Relaxed surfaces of In2O3 (Pnma)

Miller indices refer to the conventional cell with roughly a = 5.8 Å, b = 3.2 Å, c = 12.7 Å. A slab's termination, or an adsorbate's site, needn't be the most stable one. Unless it was free, the lattice is the bulk crystal's, which may come from another functional.

A (001) slab with CO added as an adsorbate (1 C, 16 In and 25 O atoms), relaxed in r2SCAN with the first 14 atoms held:
42
Lattice="-6.3245 0 0 -3.1623 -5.7326 0 0 0 26.0217" pbc="T T F"
O -6.582 -2.727 5.868
O -3.42 -2.726 5.864
O -8.407 -5.268 6.066
O -5.246 -5.268 6.066
In -4.989 -1.521 6.231
In -1.827 -1.521 6.232
In -6.816 -4.445 7.215
In -3.654 -4.444 7.213
O -3.921 -0.901 8.114
O -0.759 -0.901 8.114
O -5.247 -3.622 8.498
O -2.086 -3.621 8.497
In -5.534 -1.707 9.325
In -2.372 -1.707 9.325
O -5.527 -0.024 10.72
O -2.432 -0.03 10.719
O -7.081 -2.43 10.89
O -3.917 -2.427 10.878
In -3.988 -4.524 11.177
In -7.143 -4.512 11.432
In -5.552 -1.601 12.442
In -2.391 -1.603 12.447
O -5.524 -3.683 12.884
O -2.366 -3.679 12.909
O -0.81 -0.364 12.959
O -3.972 -0.39 13.112
In -3.97 -4.454 14.323
In -7.136 -4.457 14.647
O -7.123 -2.507 15.387
O -8.795 -5.306 15.594
O -5.47 -5.301 15.593
O -3.963 -2.739 15.618
In -5.577 -1.664 16.654
In -2.352 -1.664 16.651
In -3.959 -4.481 17.245
O -3.967 -0.806 17.734
O -0.805 -0.735 17.757
O -5.517 -3.384 18.039
O -2.399 -3.385 18.032
In -7.119 -4.582 18.068
C -7.188 -4.107 20.582
O -7.261 -3.502 21.525

A (001) slab with CO added as an adsorbate (1 C, 16 In and 25 O atoms), relaxed in r2SCAN with the first 14 atoms held:
42
Lattice="-6.3245 0 0 -3.1623 -5.7326 0 0 0 26.0217" pbc="T T F"
O -6.582 -2.727 5.868
O -3.42 -2.726 5.864
O -8.407 -5.268 6.066
O -5.246 -5.268 6.066
In -4.989 -1.521 6.231
In -1.827 -1.521 6.232
In -6.816 -4.445 7.215
In -3.654 -4.444 7.213
O -3.921 -0.901 8.114
O -0.759 -0.901 8.114
O -5.247 -3.622 8.498
O -2.086 -3.621 8.497
In -5.534 -1.707 9.325
In -2.372 -1.707 9.325
O -5.515 -0.026 10.719
O -2.422 -0.032 10.719
O -7.071 -2.433 10.891
O -3.908 -2.429 10.878
In -3.977 -4.527 11.179
In -7.132 -4.514 11.436
In -5.537 -1.607 12.443
In -2.377 -1.606 12.442
O -5.509 -3.688 12.886
O -2.355 -3.682 12.904
O -0.795 -0.37 12.959
O -3.957 -0.394 13.115
In -3.939 -4.459 14.322
In -7.103 -4.473 14.657
O -7.094 -2.522 15.393
O -8.77 -5.316 15.593
O -5.434 -5.312 15.594
O -3.934 -2.75 15.621
In -5.546 -1.674 16.653
In -2.322 -1.673 16.65
In -3.93 -4.492 17.247
O -3.934 -0.799 17.717
O -0.773 -0.746 17.764
O -5.481 -3.39 18.048
O -2.375 -3.391 18.041
In -7.09 -4.566 18.101
C -7.289 -5.688 20.388
O -4.263 -0.745 21.175

A (001) slab with CO added as an adsorbate (1 C, 16 In and 25 O atoms), relaxed in r2SCAN with the first 14 atoms held:
42
Lattice="-6.3245 0 0 -3.1623 -5.7326 0 0 0 26.0217" pbc="T T F"
O -6.582 -2.727 5.868
O -3.42 -2.726 5.864
O -8.407 -5.268 6.066
O -5.246 -5.268 6.066
In -4.989 -1.521 6.231
In -1.827 -1.521 6.232
In -6.816 -4.445 7.215
In -3.654 -4.444 7.213
O -3.921 -0.901 8.114
O -0.759 -0.901 8.114
O -5.247 -3.622 8.498
O -2.086 -3.621 8.497
In -5.534 -1.707 9.325
In -2.372 -1.707 9.325
O -5.523 -0.024 10.719
O -2.431 -0.03 10.718
O -7.078 -2.431 10.889
O -3.914 -2.428 10.876
In -3.985 -4.525 11.174
In -7.14 -4.512 11.437
In -5.547 -1.604 12.441
In -2.386 -1.604 12.442
O -5.519 -3.685 12.883
O -2.364 -3.68 12.905
O -0.805 -0.367 12.956
O -3.967 -0.392 13.115
In -3.957 -4.455 14.317
In -7.123 -4.471 14.659
O -7.114 -2.519 15.392
O -8.791 -5.314 15.589
O -5.451 -5.31 15.59
O -3.955 -2.746 15.621
In -2.342 -1.669 16.648
In -5.567 -1.67 16.65
In -3.953 -4.49 17.243
O -3.956 -0.79 17.715
O -0.794 -0.744 17.762
O -2.401 -3.387 18.042
In -7.114 -4.559 18.117
O -5.502 -3.387 18.051
C -4.1 -0.005 20.377
O -4.193 -0.831 21.131

A (001) slab (8 In and 12 O atoms), relaxed in r2SCAN with the first 8 atoms held:
20
Lattice="3.1623 0 0 0 5.7326 0 0 0 26.0217" pbc="T T F"
In 0.791 4.026 10.573
O 0.791 0.104 11.804
O 2.372 3.553 12.135
In 2.372 1.372 12.31
In 0.791 4.361 13.711
O 0.791 2.179 13.886
O 2.372 5.629 14.218
In 2.372 1.707 15.448
O 2.372 0.717 7.236
O 0.791 3.216 7.162
In 2.372 4.434 7.416
In 0.791 1.475 8.47
O 2.372 4.861 9.463
O 2.372 2.133 9.824
O 0.791 3.6 16.197
O 0.791 0.871 16.559
In 2.372 4.257 17.552
In 0.791 1.298 18.605
O 0.791 5.016 18.785
O 2.372 2.516 18.86

A (110) slab (32 In and 48 O atoms), relaxed in r2SCAN with the first 30 atoms held:
80
Lattice="6.5469 0 0 0 13.0826 0 0 0 25.5159" pbc="T T F"
In 3.436 7.242 10.711
In 0.349 8.979 10.814
O 0.609 3.619 10.957
O 4.036 12.207 11.042
O 1.273 11.876 11.323
O 4.729 5.335 11.424
O 1.966 5.666 11.705
O 5.393 10.16 11.79
In 5.653 2.438 11.933
In 2.565 0.7 12.036
In 5.946 12.382 12.095
In 2.859 10.645 12.198
O 3.119 2.923 12.341
O 6.546 7.417 12.426
O 3.783 7.748 12.708
O 0.691 1.207 12.808
O 4.475 0.876 13.09
O 1.356 9.464 13.175
In 1.616 4.104 13.318
In 5.075 5.841 13.421
In 1.909 7.242 13.48
In 5.369 8.979 13.582
O 5.628 3.619 13.726
O 2.509 12.207 13.811
O 6.293 11.876 14.092
O 3.201 5.335 14.193
O 0.438 5.666 14.474
O 3.866 10.16 14.559
In 4.125 2.438 14.702
In 1.038 0.7 14.805
O 3.965 5.745 6.904
O 0.863 7.462 6.865
O 4.065 8.654 7.546
In 1.908 5.743 7.603
In 5.466 7.153 7.674
In 4.709 4.03 7.759
O 5.498 2.251 8.137
In 1.968 8.843 8.087
O 2.611 10.816 8.142
O 1.919 0.471 8.267
O 6.411 5.212 8.336
O 5.517 12.261 8.337
In 4.627 10.442 8.445
O 2.678 4.004 8.575
O 0.129 9.847 8.883
In 1.036 11.874 9.072
In 4.217 0.589 9.156
In 0.877 2.024 9.191
O 1.946 6.948 9.3
O 5.454 7.461 9.815
O 2.885 1.825 10.181
O 5.966 1.009 10.442
In 0.094 5.756 10.548
O 2.451 9.19 10.574
In 2.949 4.011 10.658
O 2.024 2.648 14.942
In 1.525 10.553 14.858
In 4.38 12.297 14.968
O 5.056 7.55 15.074
O 1.59 8.366 15.335
O 5.567 0.92 15.701
O 2.528 0.407 16.216
In 3.598 8.565 16.324
In 3.438 5.332 16.444
In 0.257 7.131 16.36
O 4.346 3.306 16.633
O 1.796 10.545 16.941
In 6.395 3.901 17.071
O 5.505 5.719 17.179
O 2.555 7.012 17.249
O 4.61 11.754 17.18
In 2.507 2.302 17.429
O 1.864 4.275 17.374
O 5.524 8.793 17.379
In 5.556 0.612 17.842
In 6.313 10.571 17.757
In 2.566 12.285 17.913
O 0.41 2.112 17.97
O 0.509 12.286 18.612
O 3.611 0.921 18.651

A (013) slab (40 In and 60 O atoms), relaxed in r2SCAN with the first 32 atoms held:
100
Lattice="5.7326 0 0 0 16.1602 0 0 0 26.8881" pbc="T T F"
In 1.159 3.366 11.675
In 1.707 11.446 11.675
In 4.238 1.031 11.935
In 4.361 9.111 11.935
O 0.687 1.173 12.038
O 2.179 9.253 12.038
O 3.553 6.907 12.29
O 5.046 14.987 12.29
In 1.372 7.049 12.393
In 1.494 15.129 12.393
In 4.026 4.715 12.653
In 4.573 12.795 12.653
O 4.87 2.83 13.24
O 3.729 10.91 13.24
O 0.104 5.711 13.376
O 2.763 13.791 13.376
O 2.97 0.513 13.513
O 5.629 8.593 13.513
O 2.004 3.394 13.648
O 0.863 11.474 13.648
In 1.159 1.509 14.235
In 1.707 9.589 14.235
In 4.361 7.255 14.495
In 4.238 15.335 14.495
O 2.179 7.397 14.598
O 0.687 15.477 14.598
O 3.553 5.051 14.85
O 5.046 13.131 14.85
In 1.372 5.193 14.953
In 1.494 13.273 14.953
In 4.026 2.858 15.213
In 4.573 10.938 15.213
O 0.296 1.042 6.354
O 2.57 9.122 6.354
In 1.162 2.577 7.36
In 1.704 10.657 7.36
In 4.783 0.251 7.695
O 5.391 4.017 7.656
In 3.816 8.331 7.695
O 3.208 12.097 7.656
O 2.995 1.452 8.051
O 5.604 9.533 8.051
O 2.319 4.106 8.286
O 0.547 12.186 8.286
O 4.843 6.714 8.415
O 3.756 14.794 8.415
In 0.796 5.465 8.66
In 2.07 13.545 8.66
In 4.054 3.161 9.046
In 4.545 11.241 9.046
O 2.149 7.052 9.096
O 0.717 15.132 9.096
O 5.705 1.656 9.219
O 2.894 9.736 9.219
In 1.826 0.714 9.694
In 1.04 8.794 9.694
In 3.837 6.3 10.194
In 4.762 14.381 10.194
O 5.141 4.479 10.599
O 3.458 12.559 10.599
O 2.952 2.316 10.756
O 5.647 10.396 10.756
O 5.627 7.562 10.908
O 2.972 15.643 10.908
O 2.284 5.073 11.299
O 0.582 13.153 11.299
O 5.151 1.15 15.589
O 3.448 9.23 15.589
O 0.105 6.741 15.98
O 2.761 14.822 15.98
O 0.086 3.908 16.132
O 2.781 11.988 16.132
O 2.275 1.745 16.289
O 0.592 9.825 16.289
In 1.896 8.003 16.694
In 0.971 16.084 16.694
In 4.692 5.51 17.194
In 3.907 13.59 17.194
O 2.839 4.568 17.669
O 0.028 12.648 17.669
In 1.188 3.062 17.843
O 3.584 7.252 17.792
In 1.678 11.143 17.843
O 5.015 15.332 17.792
In 3.662 0.759 18.229
In 4.936 8.839 18.229
O 0.889 7.59 18.474
O 1.977 15.67 18.474
O 5.186 2.118 18.602
O 3.413 10.198 18.602
O 0.129 4.771 18.838
O 2.738 12.851 18.838
O 2.524 2.207 19.232
In 1.917 5.973 19.194
O 0.342 10.287 19.232
In 0.95 14.053 19.194
In 4.029 3.647 19.529
In 4.57 11.727 19.529
O 3.162 5.182 20.534
O 5.436 13.262 20.534

A (010) slab (32 In and 48 O atoms), relaxed in r2SCAN with the first 40 atoms held:
80
Lattice="5.7326 0 0 0 13.0826 0 0 0 25.4079" pbc="T T F"
O 2.97 1.207 10.332
In 1.159 2.438 10.332
In 4.026 4.104 10.332
O 0.104 5.335 10.332
In 4.361 7.242 10.332
O 2.179 7.417 10.332
O 3.729 9.464 10.332
O 0.863 10.16 10.332
O 5.046 12.207 10.332
In 1.494 12.382 10.332
In 4.238 0.7 11.913
O 0.687 0.876 11.913
O 4.87 2.923 11.913
O 2.004 3.619 11.913
O 3.553 5.666 11.913
In 1.372 5.841 11.913
O 5.629 7.748 11.913
In 1.707 8.979 11.913
In 4.573 10.645 11.913
O 2.763 11.876 11.913
O 2.97 1.207 13.495
In 1.159 2.438 13.495
In 4.026 4.104 13.495
O 0.104 5.335 13.495
In 4.361 7.242 13.495
O 2.179 7.417 13.495
O 3.729 9.464 13.495
O 0.863 10.16 13.495
O 5.046 12.207 13.495
In 1.494 12.382 13.495
In 4.238 0.7 15.076
O 0.687 0.876 15.076
O 4.87 2.923 15.076
O 2.004 3.619 15.076
O 3.553 5.666 15.076
In 1.372 5.841 15.076
O 5.629 7.748 15.076
In 1.707 8.979 15.076
In 4.573 10.645 15.076
O 2.763 11.876 15.076
O 4.089 2.376 6.612
O 1.222 4.165 6.612
O 1.792 0.892 6.896
O 4.658 5.649 6.896
In 0.362 2.332 6.968
In 3.228 4.209 6.968
In 3.974 7.613 7.12
In 1.107 12.011 7.12
O 2.087 6.931 7.508
O 3.224 9.472 7.471
O 0.358 10.152 7.471
O 4.953 12.693 7.508
In 3.587 0.943 8.237
In 0.72 5.599 8.237
O 5.438 7.559 8.614
O 2.571 12.065 8.614
In 1.539 8.838 8.71
In 4.405 10.786 8.71
O 5.364 2.574 8.998
O 2.498 3.967 8.998
O 3.235 9.115 16.41
O 0.368 10.508 16.41
In 1.327 2.296 16.698
In 4.194 4.245 16.698
O 3.161 1.017 16.794
O 0.295 5.524 16.794
In 5.012 7.484 17.171
In 2.146 12.14 17.171
O 0.78 0.39 17.9
O 5.375 2.931 17.937
O 2.508 3.611 17.937
O 3.646 6.152 17.9
In 4.625 1.071 18.288
In 1.759 5.47 18.288
In 2.505 8.873 18.44
In 5.371 10.75 18.44
O 1.074 7.434 18.512
O 3.941 12.19 18.512
O 4.51 8.918 18.796
O 1.644 10.706 18.796

A (110) slab (32 In and 48 O atoms), relaxed in r2SCAN with the first 32 atoms held:
80
Lattice="6.5469 0 0 0 13.0826 0 0 0 26.0791" pbc="T T F"
In 4.093 0.7 10.933
In 0.927 12.382 10.992
In 4.386 10.645 11.095
O 4.646 2.923 11.238
O 1.527 7.417 11.323
O 5.311 7.748 11.605
O 2.219 1.207 11.705
O 6.003 0.876 11.987
O 2.883 9.464 12.072
In 3.143 4.104 12.215
In 0.056 5.841 12.318
In 3.436 7.242 12.377
In 0.349 8.979 12.48
O 0.609 3.619 12.623
O 4.036 12.207 12.708
O 1.273 11.876 12.989
O 4.729 5.335 13.09
O 1.966 5.666 13.371
O 5.393 10.16 13.456
In 5.653 2.438 13.6
In 2.565 0.7 13.702
In 5.946 12.382 13.761
In 2.859 10.645 13.864
O 3.119 2.923 14.007
O 6.546 7.417 14.092
O 3.783 7.748 14.374
O 0.691 1.207 14.474
O 4.475 0.876 14.756
O 1.356 9.464 14.841
In 1.616 4.104 14.984
In 5.075 5.841 15.087
In 1.909 7.242 15.146
O 1.29 0.593 7.042
O 4.698 12.272 7.277
In 5.674 0.963 7.945
In 1.809 2.348 8.04
O 6.037 3.029 7.983
In 2.676 12.385 8.049
O 1.337 10.62 8.069
O 2.686 4.151 8.353
In 5.878 10.929 8.368
O 0.293 7.453 8.72
O 3.704 1.365 8.808
O 3.031 7.453 8.821
O 4.445 9.695 9.198
In 4.639 3.957 9.308
In 1.709 5.87 9.354
O 0.699 1.158 9.485
In 4.971 7.668 9.483
In 1.696 8.963 9.461
O 5.534 12.24 10.047
O 2.817 12.005 10.121
O 0.079 4.784 10.242
O 3.443 5.385 10.594
O 0.354 10.117 10.718
In 0.408 2.54 10.933
In 5.594 9.081 15.146
O 5.648 3.576 15.361
O 2.559 11.926 15.485
O 5.923 11.325 15.838
O 3.185 5.463 15.958
O 0.468 5.699 16.033
In 1.031 1.126 16.596
In 4.306 2.422 16.619
O 5.303 7.699 16.594
In 4.293 12.411 16.725
In 1.363 10.499 16.771
O 1.557 3.154 16.881
O 2.971 0.911 17.258
O 2.298 7.907 17.271
O 5.709 0.912 17.359
In 0.123 4.388 17.711
O 3.316 10.692 17.726
O 4.665 4.079 18.01
In 3.326 5.843 18.03
In 4.193 8.889 18.039
In 0.328 7.504 18.134
O 6.512 9.57 18.096
O 1.304 5.73 18.802
O 4.712 7.134 19.038

A (110) slab (48 In and 72 O atoms), relaxed in r2SCAN with the first 42 atoms held:
120
Lattice="6.5469 0 0 0 13.0826 0 0 0 31.0537" pbc="T T F"
O 3.783 7.748 12.708
O 0.691 1.207 12.808
O 4.475 0.876 13.09
O 1.356 9.464 13.175
In 1.616 4.104 13.318
In 5.075 5.841 13.421
In 1.909 7.242 13.48
In 5.369 8.979 13.582
O 5.628 3.619 13.726
O 2.509 12.207 13.811
O 6.293 11.876 14.092
O 3.201 5.335 14.193
O 0.438 5.666 14.474
O 3.866 10.16 14.559
In 4.125 2.438 14.702
In 1.038 0.7 14.805
In 4.419 12.382 14.864
In 1.331 10.645 14.967
O 1.591 2.923 15.11
O 5.019 7.417 15.195
O 2.256 7.748 15.477
O 5.711 1.207 15.577
O 2.948 0.876 15.859
O 6.375 9.464 15.943
In 0.088 4.104 16.087
In 3.548 5.841 16.19
In 0.382 7.242 16.249
In 3.841 8.979 16.351
O 4.101 3.619 16.495
O 0.981 12.207 16.58
O 4.765 11.876 16.861
O 1.674 5.335 16.961
O 5.458 5.666 17.243
O 2.338 10.16 17.328
In 2.598 2.438 17.471
In 6.058 0.7 17.574
In 2.891 12.382 17.633
In 6.351 10.645 17.736
O 0.064 2.923 17.879
O 3.491 7.417 17.964
O 0.728 7.748 18.246
O 4.184 1.207 18.346
O 4.002 5.643 6.85
O 0.897 7.371 6.9
O 4.025 8.514 7.504
In 1.962 5.649 7.575
In 5.481 7.069 7.626
In 4.7 3.946 7.783
O 2.554 10.703 8.014
O 5.437 2.129 8.128
In 4.597 10.379 8.136
In 1.939 8.709 8.219
O 1.928 0.436 8.345
O 6.413 5.15 8.282
O 5.412 12.225 8.259
O 2.68 3.9 8.548
O 0.037 9.755 8.771
In 0.947 11.769 8.863
In 4.112 0.564 9.143
In 0.795 1.952 9.208
O 2.109 6.746 9.329
O 5.569 7.458 9.8
O 2.881 1.877 10.273
In 0.111 5.688 10.427
O 5.866 0.894 10.489
O 2.357 9.049 10.497
O 0.495 3.493 10.686
In 2.921 3.956 10.685
In 3.624 7.252 10.7
In 0.201 9.153 10.891
O 0.906 11.414 10.975
O 3.683 12.306 11
O 4.631 5.232 11.17
O 1.812 5.544 11.73
O 5.073 10.151 11.84
In 5.683 2.386 12.009
In 2.807 10.597 11.984
In 5.809 12.313 11.988
In 2.625 0.763 12.087
O 6.487 7.423 12.422
O 3.149 2.945 12.614
O 4.818 9.486 18.44
O 1.48 0.881 18.632
In 5.341 7.304 18.967
In 2.284 8.927 19.045
In 5.16 4.056 19.07
In 2.158 5.772 19.065
O 2.893 3.609 19.214
O 6.154 12.086 19.324
O 3.335 11.774 19.884
O 0.514 4.872 20.079
O 4.283 5.765 20.054
In 1.218 2.611 20.163
In 4.343 0.711 20.354
O 0.925 10.035 20.368
In 5.045 10.498 20.369
O 5.609 2.508 20.557
O 2.101 7.435 20.565
In 1.309 12.229 20.627
O 5.086 8.419 20.781
O 2.398 0.917 21.254
O 5.857 0.205 21.724
In 0.625 8.494 21.845
In 3.854 7.105 21.911
In 0.473 5.228 22.191
O 1.383 3.214 22.283
O 5.287 10.442 22.506
O 6.038 6.978 22.709
In 6.028 2.167 22.834
O 2.555 5.683 22.794
O 1.553 11.691 22.772
In 3.369 3.838 22.917
O 2.529 8.67 22.926
O 5.413 4.161 23.04
In 3.267 10.487 23.271
In 2.485 0.528 23.428
O 3.942 1.973 23.549
In 6.004 12.19 23.479
O 0.523 0.829 24.154
O 3.965 12.184 24.204

A (110) slab (48 In and 72 O atoms), relaxed in r2SCAN with the first 42 atoms held:
120
Lattice="6.5469 0 0 0 13.0826 0 0 0 31.617" pbc="T T F"
O 1.273 11.876 12.989
O 4.729 5.335 13.09
O 1.966 5.666 13.371
O 5.393 10.16 13.456
In 5.653 2.438 13.6
In 2.565 0.7 13.702
In 5.946 12.382 13.761
In 2.859 10.645 13.864
O 3.119 2.923 14.007
O 6.546 7.417 14.092
O 3.783 7.748 14.374
O 0.691 1.207 14.474
O 4.475 0.876 14.756
O 1.356 9.464 14.841
In 1.616 4.104 14.984
In 5.075 5.841 15.087
In 1.909 7.242 15.146
In 5.369 8.979 15.248
O 5.628 3.619 15.392
O 2.509 12.207 15.477
O 6.293 11.876 15.758
O 3.201 5.335 15.859
O 0.438 5.666 16.14
O 3.866 10.16 16.225
In 4.125 2.438 16.368
In 1.038 0.7 16.471
In 4.419 12.382 16.53
In 1.331 10.645 16.633
O 1.591 2.923 16.776
O 5.019 7.417 16.861
O 2.256 7.748 17.143
O 5.711 1.207 17.243
O 2.948 0.876 17.525
O 6.375 9.464 17.61
In 0.088 4.104 17.753
In 3.548 5.841 17.856
In 0.382 7.242 17.915
In 3.841 8.979 18.017
O 4.101 3.619 18.161
O 0.981 12.207 18.246
O 4.765 11.876 18.527
O 1.674 5.335 18.628
O 1.204 0.696 7.04
O 4.76 12.257 7.401
In 5.644 1.043 7.804
O 1.369 10.75 7.85
O 5.978 3.105 7.854
In 1.708 2.456 8.018
In 2.67 12.469 7.959
O 2.646 4.232 8.246
O 0.391 7.444 8.509
O 3.619 1.368 8.646
In 5.952 10.966 8.607
O 3.187 7.394 8.758
In 1.891 9.012 9
In 4.582 4.07 9.187
O 4.232 9.811 9.228
In 1.721 5.93 9.346
In 5.135 7.863 9.396
O 0.543 1.3 9.522
O 2.701 12.181 10.091
O 0.052 4.799 10.183
O 0.365 9.793 10.263
O 5.524 12.2 10.285
O 3.346 5.295 10.612
In 4.072 0.807 10.764
In 0.315 2.757 10.947
O 4.636 2.897 10.969
In 4.031 10.79 11.118
In 0.924 12.784 11.062
O 1.435 7.269 11.315
O 5.239 7.639 11.456
O 2.243 1.439 11.686
O 5.888 0.952 12.11
O 2.731 9.445 12.119
In 0.063 5.868 12.241
In 3.201 4.083 12.289
In 3.365 7.213 12.332
In 0.357 8.987 12.288
O 3.937 12.225 12.741
O 0.551 3.701 12.763
O 5.557 5.684 18.876
O 2.396 10.243 18.854
In 6.129 0.671 19.285
In 2.59 2.445 19.329
In 6.293 10.624 19.328
In 2.884 12.41 19.376
O 0.216 2.904 19.498
O 3.606 7.493 19.507
O 0.704 7.981 19.931
O 4.255 1.098 20.161
O 1.512 0.727 20.302
In 5.463 4.248 20.499
In 2.023 6.243 20.555
O 4.858 9.439 20.648
In 2.632 9.298 20.67
In 5.422 7.348 20.853
O 6.148 11.836 21.005
O 3.97 5.659 21.332
O 2.583 3.251 21.354
O 2.895 11.34 21.434
O 0.246 5.639 21.526
O 2.404 7.842 22.095
In 4.359 1.321 22.221
In 1.226 12.471 22.271
O 5.262 3.269 22.388
In 4.912 10.612 22.429
In 1.057 2.471 22.617
O 6.307 0.853 22.859
In 3.542 4.425 23.01
O 5.875 7.91 22.971
O 2.556 0.903 23.108
O 0.301 10.773 23.371
In 1.239 8.997 23.599
In 0.277 5.927 23.658
O 1.578 4.209 23.767
In 3.85 7.584 23.813
O 3.516 9.647 23.763
O 4.734 5.715 24.216
O 1.743 7.237 24.577

A (013) slab (56 In and 84 O atoms), relaxed in r2SCAN with the first 48 atoms held:
140
Lattice="5.7326 0 0 0 16.1602 0 0 0 32.0082" pbc="T T F"
O 4.87 2.83 13.24
O 3.729 10.91 13.24
O 0.104 5.711 13.376
O 2.763 13.791 13.376
O 2.97 0.513 13.513
O 5.629 8.593 13.513
O 2.004 3.394 13.648
O 0.863 11.474 13.648
In 1.159 1.509 14.235
In 1.707 9.589 14.235
In 4.361 7.255 14.495
In 4.238 15.335 14.495
O 2.179 7.397 14.598
O 0.687 15.477 14.598
O 3.553 5.051 14.85
O 5.046 13.131 14.85
In 1.372 5.193 14.953
In 1.494 13.273 14.953
In 4.026 2.858 15.213
In 4.573 10.938 15.213
O 4.87 0.974 15.8
O 3.729 9.054 15.8
O 0.104 3.854 15.936
O 2.763 11.935 15.936
O 5.629 6.737 16.073
O 2.97 14.817 16.073
O 2.004 1.537 16.208
O 0.863 9.617 16.208
In 1.707 7.733 16.795
In 1.159 15.813 16.795
In 4.361 5.399 17.055
In 4.238 13.479 17.055
O 2.179 5.54 17.158
O 0.687 13.62 17.158
O 3.553 3.194 17.41
O 5.046 11.275 17.41
In 1.372 3.336 17.513
In 1.494 11.416 17.513
In 4.026 1.002 17.773
In 4.573 9.082 17.773
O 3.729 7.197 18.36
O 4.87 15.278 18.36
O 0.104 1.998 18.496
O 2.763 10.078 18.496
O 5.629 4.88 18.633
O 2.97 12.96 18.633
O 0.863 7.761 18.768
O 2.004 15.841 18.768
O 0.282 1.065 6.339
O 2.584 9.145 6.339
In 1.147 2.605 7.35
In 1.72 10.686 7.35
O 5.384 4.07 7.621
O 3.215 12.15 7.621
In 4.768 0.287 7.689
In 3.831 8.367 7.689
O 2.982 1.488 8.048
O 5.616 9.569 8.048
O 2.291 4.132 8.315
O 0.575 12.212 8.315
O 4.817 6.741 8.438
O 3.782 14.822 8.438
In 0.784 5.518 8.637
In 2.083 13.598 8.637
In 4.058 3.217 9.019
In 4.541 11.297 9.019
O 2.139 7.077 9.149
O 0.727 15.157 9.149
O 5.708 1.71 9.163
O 2.891 9.79 9.163
In 1.812 0.765 9.706
In 1.054 8.845 9.706
In 3.849 6.371 10.261
In 4.75 14.451 10.261
O 5.172 4.515 10.612
O 3.427 12.595 10.612
O 2.984 2.382 10.737
O 5.615 10.462 10.737
O 5.614 7.619 10.908
O 2.985 15.699 10.908
O 2.343 5.113 11.387
O 0.523 13.194 11.387
In 1.175 3.38 11.633
In 1.692 11.46 11.633
In 4.243 1.131 11.94
O 0.699 1.26 11.912
In 4.356 9.211 11.94
O 2.167 9.34 11.912
O 3.508 7.095 12.329
O 5.091 15.175 12.329
In 1.341 7.095 12.379
In 1.525 15.176 12.379
In 4.019 4.682 12.69
In 4.58 12.762 12.69
In 1.714 5.909 19.318
In 1.152 13.989 19.318
In 4.391 3.496 19.629
In 4.208 11.576 19.629
O 2.225 3.496 19.68
O 0.641 11.577 19.68
O 3.566 1.251 20.096
In 1.376 1.38 20.068
O 5.033 9.331 20.096
In 1.49 9.46 20.068
In 4.558 7.211 20.376
In 4.041 15.291 20.376
O 3.389 5.478 20.621
O 5.21 13.558 20.621
O 0.119 2.972 21.1
O 2.747 11.052 21.1
O 0.118 0.129 21.271
O 2.748 8.21 21.271
O 0.561 6.076 21.396
O 2.306 14.156 21.396
In 1.883 4.22 21.748
In 0.983 12.3 21.748
In 4.679 1.746 22.302
In 3.92 9.826 22.302
O 2.842 0.801 22.846
O 0.025 8.881 22.846
O 3.593 3.514 22.859
O 5.006 11.594 22.859
In 1.674 7.374 22.989
In 1.192 15.454 22.989
In 4.949 5.074 23.371
In 3.65 13.154 23.371
O 0.916 3.85 23.57
O 1.95 11.93 23.57
O 3.442 6.459 23.693
O 5.157 14.54 23.693
O 0.116 1.023 23.96
O 2.75 9.103 23.96
In 1.902 2.224 24.32
In 0.964 10.304 24.32
O 0.349 6.521 24.388
O 2.517 14.601 24.388
In 4.586 7.986 24.658
In 4.013 16.066 24.658
O 3.149 1.446 25.67
O 5.45 9.526 25.67
